Relaxed crystal structures

Li5CrCl8 (Cmmm), relaxed in r2SCAN:
{"group": "Cmmm", "cell": {"a": 7.234, "b": 10.159, "c": 7.225}, "sites": [["Li", "2a", 0, 0, 0], ["Li", "8m", 0.25, 0.25, 0.2329], ["Cr", "2d", 0, 0, 0.5], ["Cl", "4i", 0, 0.2484, 0], ["Cl", "4j", 0, 0.2325, 0.5], ["Cl", "8o", 0.2301, 0, 0.2687]]}

RbCrCl3 (C2/c), relaxed in r2SCAN:
{"group": "C2/c", "cell": {"a": 12.283, "b": 7.039, "c": 12.473, "beta": 93.37}, "sites": [["Rb", "8f", 0.1664, 0.4802, 0.3709], ["Cr", "4a", 0, 0, 0], ["Cr", "4e", 0, 0.9615, 0.25], ["Cl", "8f", 0.0769, 0.2061, 0.1405], ["Cl", "8f", 0.0829, 0.2734, 0.6444], ["Cl", "8f", 0.1649, 0.0143, 0.9094]]}

Cr2NCl (Pna21), relaxed in r2SCAN:
{"group": "Pna2_1", "cell": {"a": 6.027, "b": 7.742, "c": 5.874}, "sites": [["Cl", "4a", 0.4394, 0.1236, 0.489], ["N", "4a", 0.0515, 0.1304, -0.0077], ["Cr", "4a", 0.0287, 0.0732, 0.3157], ["Cr", "4a", 0.3602, 0.1766, 0.917]]}

CrMo2Cl9 (P1), relaxed in r2SCAN:
{"group": "P1", "cell": {"a": 6.206, "b": 6.199, "c": 8.609, "alpha": 98.01, "beta": 76.47, "gamma": 121.5}, "sites": [["Mo", "1a", 0.9419, 0, 0.1744], ["Mo", "1a", 0.8336, 0.006, 0.5147], ["Cr", "1a", 0.4001, 0.3417, 0.8318], ["Cl", "1a", 0.3246, 0.0257, -0.0041], ["Cl", "1a", 0.0311, 0.3283, -0.0016], ["Cl", "1a", 0.6658, 0.6554, 0.0045], ["Cl", "1a", 0.204, 0.3295, 0.346], ["Cl", "1a", 0.5652, 0.9916, 0.3434], ["Cl", "1a", 0.8971, 0.69, 0.3421], ["Cl", "1a", 0.1264, 0.0156, 0.6705], ["Cl", "1a", 0.7752, 0.3383, 0.679], ["Cl", "1a", 0.4523, 0.6622, 0.6785]]}

CrMoCl6 (Cm), relaxed in r2SCAN:
{"group": "Cm", "cell": {"a": 6.047, "b": 10.46, "c": 12.222, "beta": 90.04}, "sites": [["Mo", "4b", 0, 0.1663, 0], ["Cl", "2a", 0.1585, 0, 0.1178], ["Cl", "2a", 0.8411, 0, 0.8822], ["Cl", "4b", 0.1707, 0.3296, 0.1171], ["Cl", "4b", 0.8297, 0.3298, 0.8831], ["Cr", "4b", 0.3241, 0.1667, 0.5005], ["Cl", "2a", 0.4663, 0, 0.3916], ["Cl", "2a", 0.1828, 0, 0.6094], ["Cl", "4b", 0.5027, 0.3214, 0.3918], ["Cl", "4b", 0.1451, 0.321, 0.6093]]}

CrWCl6 (Cm), relaxed in r2SCAN:
{"group": "Cm", "cell": {"a": 6.071, "b": 9.977, "c": 12.353, "beta": 89.94}, "sites": [["W", "4b", 0, 0.134, 0], ["Cl", "2a", 0.1675, 0, 0.1355], ["Cl", "2a", 0.8323, 0, 0.8644], ["Cl", "4b", 0.1689, 0.326, 0.1077], ["Cl", "4b", 0.8317, 0.3262, 0.8926], ["Cr", "4b", 0.3264, 0.1684, 0.5025], ["Cl", "2a", 0.4723, 0, 0.3923], ["Cl", "2a", 0.1823, 0, 0.6132], ["Cl", "4b", 0.5075, 0.3259, 0.3939], ["Cl", "4b", 0.1447, 0.3254, 0.6114]]}

LiCrMoCl7 (Pc), relaxed in r2SCAN:
{"group": "Pc", "cell": {"a": 12.86, "b": 7.164, "c": 6.026, "beta": 80.36}, "sites": [["Cr", "2a", 0, 0.1269, 0.25], ["Li", "2a", -0.0003, 0.6068, 0.2503], ["Mo", "2a", 0.502, 0.0001, 0.2991], ["Cl", "2a", 0.1043, 0.1116, 0.8882], ["Cl", "2a", 0.8957, 0.8885, 0.1115], ["Cl", "2a", 0.1069, 0.353, 0.3655], ["Cl", "2a", 0.8926, 0.6473, 0.6354], ["Cl", "2a", 0.3702, 0.1353, 0.0961], ["Cl", "2a", 0.6338, 0.1356, 0.0019], ["Cl", "2a", 0.5021, 0.7299, 0.0492]]}

LiCrMoCl7 (C2), relaxed in r2SCAN:
{"group": "C2", "cell": {"a": 6.056, "b": 25.2, "c": 6.36, "beta": 107.33}, "sites": [["Mo", "2a", 0, 0.071, 0], ["Mo", "2a", 0, 0.6401, 0], ["Cr", "2a", 0, 0.9299, 0], ["Cr", "2a", 0, 0.3599, 0], ["Li", "2a", 0, 0.2239, 0], ["Li", "2a", 0, 0.7809, 0], ["Cl", "4c", 0.2159, 0.9979, 0.2236], ["Cl", "4c", 0.2426, 0.1397, 0.2367], ["Cl", "4c", 0.2459, 0.8645, 0.2206], ["Cl", "4c", 0.2254, 0.2948, 0.2215], ["Cl", "4c", 0.2336, 0.7096, 0.2244], ["Cl", "4c", 0.2467, 0.426, 0.2155], ["Cl", "4c", 0.2439, 0.5713, 0.2341]]}

LiCrMoCl7 (P2/c), relaxed in r2SCAN:
{"group": "P2/c", "cell": {"a": 12.705, "b": 7.161, "c": 6.027, "beta": 96.57}, "sites": [["Cr", "2e", 0, 0.1269, 0.25], ["Li", "2e", 0, 0.6069, 0.25], ["Mo", "2d", 0.5, 0, 0], ["Cl", "4g", 0.1047, 0.1117, 0.951], ["Cl", "4g", 0.1078, 0.3529, 0.4291], ["Cl", "4g", 0.6323, 0.1357, 0.7819], ["Cl", "2f", 0.5, 0.2701, 0.25]]}

LiCrMoCl7 (C2), relaxed in r2SCAN:
{"group": "C2", "cell": {"a": 6.112, "b": 24.813, "c": 5.926, "beta": 95.68}, "sites": [["Mo", "2a", 0, 0.0715, 0], ["Mo", "2a", 0, 0.6448, 0], ["Cr", "2a", 0, 0.9279, 0], ["Cr", "2a", 0, 0.3566, 0], ["Li", "2b", 0, 0.2272, 0.5], ["Li", "2b", 0, 0.78, 0.5], ["Cl", "4c", 0.1643, 0.9972, 0.2313], ["Cl", "4c", 0.1913, 0.1413, 0.2376], ["Cl", "4c", 0.1993, 0.8623, 0.2234], ["Cl", "4c", 0.1661, 0.2907, 0.2423], ["Cl", "4c", 0.17, 0.7144, 0.2503], ["Cl", "4c", 0.199, 0.4241, 0.2181], ["Cl", "4c", 0.1907, 0.5735, 0.2344]]}
